Relaxed structures: CsCO3

In CsCO3, every Cs atom was replaced by Na, K or Rb. Each began in the structure of CsCO3, and the atoms and the lattice relaxed within its symmetry.

CsCO3 (R-3c), relaxed in TM (VASP):
{"group": "R-3c", "cell": {"a": 5.975, "c": 22.334}, "sites": [["C", "6a", 0, 0, 0.25], ["Cs", "6b", 0, 0, 0], ["O", "18e", 0, 0.2143, 0.75]]}

CsCO3 (R-3c), relaxed in HSE06 (our DFT code):
{"group": "R-3c", "cell": {"a": 6.033, "c": 23.086}, "sites": [["C", "6a", 0, 0, 0.25], ["Cs", "6b", 0, 0, 0], ["O", "18e", 0, 0.2092, 0.75]]}

CsCO3 (R-3c), relaxed in HISS (our DFT code):
{"group": "R-3c", "cell": {"a": 6.015, "c": 22.733}, "sites": [["C", "6a", 0, 0, 0.25], ["Cs", "6b", 0, 0, 0], ["O", "18e", 0, 0.2085, 0.25]]}

CsCO3 (R-3c), relaxed in LDA (CP2K):
{"group": "R-3c", "cell": {"a": 5.804, "c": 22.095}, "sites": [["C", "6a", 0, 0, 0.25], ["Cs", "6b", 0, 0, 0], ["O", "18e", 0, 0.2188, 0.75]]}

NaCO3 (R-3c), relaxed in r2SCAN (our DFT code):
{"group": "R-3c", "cell": {"a": 4.986, "c": 17.4}, "sites": [["C", "6a", 0, 0, 0.25], ["Na", "6b", 0, 0, 0], ["O", "18e", 0, 0.2542, 0.25]]}

NaCO3 (R-3c), relaxed in PBEsol (our DFT code):
{"group": "R-3c", "cell": {"a": 5.012, "c": 17.663}, "sites": [["C", "6a", 0, 0, 0.25], ["Na", "6b", 0, 0, 0], ["O", "18e", 0, 0.2538, 0.25]]}

NaCO3 (R-3c), relaxed in TM (VASP):
{"group": "R-3c", "cell": {"a": 4.936, "c": 17.317}, "sites": [["C", "6a", 0, 0, 0.25], ["Na", "6b", 0, 0, 0], ["O", "18e", 0, 0.2591, 0.25]]}

NaCO3 (R-3c), relaxed in HSE06 (our DFT code):
{"group": "R-3c", "cell": {"a": 5.008, "c": 17.966}, "sites": [["C", "6a", 0, 0, 0.25], ["Na", "6b", 0, 0, 0], ["O", "18e", 0, 0.2518, 0.25]]}

NaCO3 (R-3c), relaxed in HISS (our DFT code):
{"group": "R-3c", "cell": {"a": 4.992, "c": 17.794}, "sites": [["C", "6a", 0, 0, 0.25], ["Na", "6b", 0, 0, 0], ["O", "18e", 0, 0.2511, 0.75]]}

KCO3 (R-3c), relaxed in TM (VASP):
{"group": "R-3c", "cell": {"a": 5.548, "c": 19.167}, "sites": [["C", "6a", 0, 0, 0.25], ["K", "6b", 0, 0, 0], ["O", "18e", 0, 0.2306, 0.25]]}

KCO3 (R-3c), relaxed in HSE06 (our DFT code):
{"group": "R-3c", "cell": {"a": 5.543, "c": 20.521}, "sites": [["C", "6a", 0, 0, 0.25], ["K", "6b", 0, 0, 0], ["O", "18e", 0, 0.2276, 0.75]]}

KCO3 (R-3c), relaxed in HISS (our DFT code):
{"group": "R-3c", "cell": {"a": 5.539, "c": 20.183}, "sites": [["C", "6a", 0, 0, 0.25], ["K", "6b", 0, 0, 0], ["O", "18e", 0, 0.2263, 0.25]]}

RbCO3 (R-3c), relaxed in PBEsol (our DFT code):
{"group": "R-3c", "cell": {"a": 5.718, "c": 21.223}, "sites": [["C", "6a", 0, 0, 0.25], ["O", "18e", 0, 0.2226, 0.25], ["Rb", "6b", 0, 0, 0]]}

RbCO3 (R-3c), relaxed in TM (VASP):
{"group": "R-3c", "cell": {"a": 5.765, "c": 20.458}, "sites": [["C", "6a", 0, 0, 0.25], ["O", "18e", 0, 0.222, 0.25], ["Rb", "6b", 0, 0, 0]]}

RbCO3 (R-3c), relaxed in HSE06 (our DFT code):
{"group": "R-3c", "cell": {"a": 5.777, "c": 21.598}, "sites": [["C", "6a", 0, 0, 0.25], ["O", "18e", 0, 0.2184, 0.25], ["Rb", "6b", 0, 0, 0]]}

RbCO3 (R-3c), relaxed in HISS (our DFT code):
{"group": "R-3c", "cell": {"a": 5.766, "c": 21.243}, "sites": [["C", "6a", 0, 0, 0.25], ["O", "18e", 0, 0.2175, 0.25], ["Rb", "6b", 0, 0, 0]]}

RbCO3 (R-3c), relaxed in LDA (CP2K):
{"group": "R-3c", "cell": {"a": 5.688, "c": 19.577}, "sites": [["C", "6a", 0, 0, 0.25], ["O", "18e", 0, 0.2231, 0.75], ["Rb", "6b", 0, 0, 0]]}

RbCO3 (R-3c), held on the lattice of CsCO3, relaxed in r2SCAN (our DFT code):
{"group": "R-3c", "cell": {"a": 5.994, "c": 22.853}, "sites": [["C", "6a", 0, 0, 0.25], ["O", "18e", 0, 0.212, 0.25], ["Rb", "6b", 0, 0, 0]]}

RbCO3 (R-3c), held on the lattice of CsCO3, relaxed in PBEsol (our DFT code):
{"group": "R-3c", "cell": {"a": 5.948, "c": 22.688}, "sites": [["C", "6a", 0, 0, 0.25], ["O", "18e", 0, 0.2144, 0.25], ["Rb", "6b", 0, 0, 0]]}

RbCO3 (R-3c), held on the lattice of CsCO3, relaxed in TM (VASP):
{"group": "R-3c", "cell": {"a": 5.96, "c": 22.483}, "sites": [["C", "6a", 0, 0, 0.25], ["O", "18e", 0, 0.2152, 0.25], ["Rb", "6b", 0, 0, 0]]}

RbCO3 (R-3c), held on the lattice of CsCO3, relaxed in HSE06 (our DFT code):
{"group": "R-3c", "cell": {"a": 6.034, "c": 23.086}, "sites": [["C", "6a", 0, 0, 0.25], ["O", "18e", 0, 0.2095, 0.25], ["Rb", "6b", 0, 0, 0]]}

RbCO3 (R-3c), held on the lattice of CsCO3, relaxed in HISS (our DFT code):
{"group": "R-3c", "cell": {"a": 6.015, "c": 22.735}, "sites": [["C", "6a", 0, 0, 0.25], ["O", "18e", 0, 0.2088, 0.75], ["Rb", "6b", 0, 0, 0]]}
